Relaxed structures: Ti4Fe2As3

The outermost plane of Ti on both faces of a (010) film of Ti4Fe2As3 was replaced by Zr, Nb or Hf. The film has 18 atoms in its cell. They relaxed, at the in-plane lattice that an earlier step gave it.

A (010) film of Ti4Fe2As3, about 11 Å thick ({10-10} on the underlying hexagonal axes), spin-polarized, relaxed in PBEsol:
18
Lattice="6.5741 0 0 0 3.4562 0 0 0 23.0309" pbc="T T F"
Ti 0.754 0 6.602
As 2.786 1.728 6.742
Fe 5.214 1.728 7.26
Ti 3.288 0 8.712
Ti 1.021 1.728 8.687
As 5.806 0 8.785
Fe 5.124 1.728 10.208
As 2.743 1.728 10.595
Ti 0.779 0 10.993
Ti 4.066 0 12.038
As 6.03 1.728 12.436
Fe 1.837 1.728 12.823
As 2.519 0 14.246
Ti 0 0 14.318
Ti 4.308 1.728 14.344
Fe 1.927 1.728 15.771
As 6.073 1.728 16.289
Ti 4.041 0 16.428

A (010) film of Ti4Fe2As3, about 11 Å thick ({10-10} on the underlying hexagonal axes), with Zr for the outermost Ti, spin-polarized, relaxed in PBEsol:
18
Lattice="6.5741 0 0 0 3.4562 0 0 0 22.8268" pbc="T T F"
Zr 0.68 0 6.31
As 2.829 1.728 6.626
Fe 5.198 1.728 7.193
Ti 3.291 0 8.596
Ti 1.033 1.728 8.579
As 5.819 0 8.701
Fe 5.128 1.728 10.113
As 2.751 1.728 10.49
Ti 0.788 0 10.89
Ti 4.075 0 11.937
As 6.038 1.728 12.336
Fe 1.841 1.728 12.713
As 2.532 0 14.126
Ti 0.003 0 14.231
Ti 4.32 1.728 14.248
Fe 1.911 1.728 15.633
As 6.116 1.728 16.201
Zr 3.967 0 16.516

A (010) film of Ti4Fe2As3, about 11 Å thick ({10-10} on the underlying hexagonal axes), with Nb for the outermost Ti, spin-polarized, relaxed in PBEsol:
18
Lattice="6.5741 0 0 0 3.4562 0 0 0 22.8268" pbc="T T F"
Nb 0.77 0 6.534
As 2.802 1.728 6.623
Fe 5.17 1.728 7.19
Ti 3.296 0 8.623
Ti 1.017 1.728 8.578
As 5.798 0 8.7
Fe 5.127 1.728 10.112
As 2.747 1.728 10.495
Ti 0.789 0 10.892
Ti 4.076 0 11.935
As 6.034 1.728 12.332
Fe 1.84 1.728 12.714
As 2.511 0 14.126
Ti 0.009 0 14.204
Ti 4.304 1.728 14.249
Fe 1.883 1.728 15.637
As 6.089 1.728 16.204
Nb 4.057 0 16.293

A (010) film of Ti4Fe2As3, about 11 Å thick ({10-10} on the underlying hexagonal axes), with Hf for the outermost Ti, spin-polarized, relaxed in PBEsol:
18
Lattice="6.5741 0 0 0 3.4562 0 0 0 22.8268" pbc="T T F"
Hf 0.678 0 6.341
As 2.832 1.728 6.619
Fe 5.241 1.728 7.165
Ti 3.279 0 8.588
Ti 1.027 1.728 8.586
As 5.804 0 8.702
Fe 5.123 1.728 10.113
As 2.749 1.728 10.488
Ti 0.782 0 10.89
Ti 4.069 0 11.936
As 6.036 1.728 12.339
Fe 1.836 1.728 12.713
As 2.517 0 14.124
Ti 6.566 0 14.239
Ti 4.314 1.728 14.24
Fe 1.954 1.728 15.662
As 6.119 1.728 16.207
Hf 3.966 0 16.486
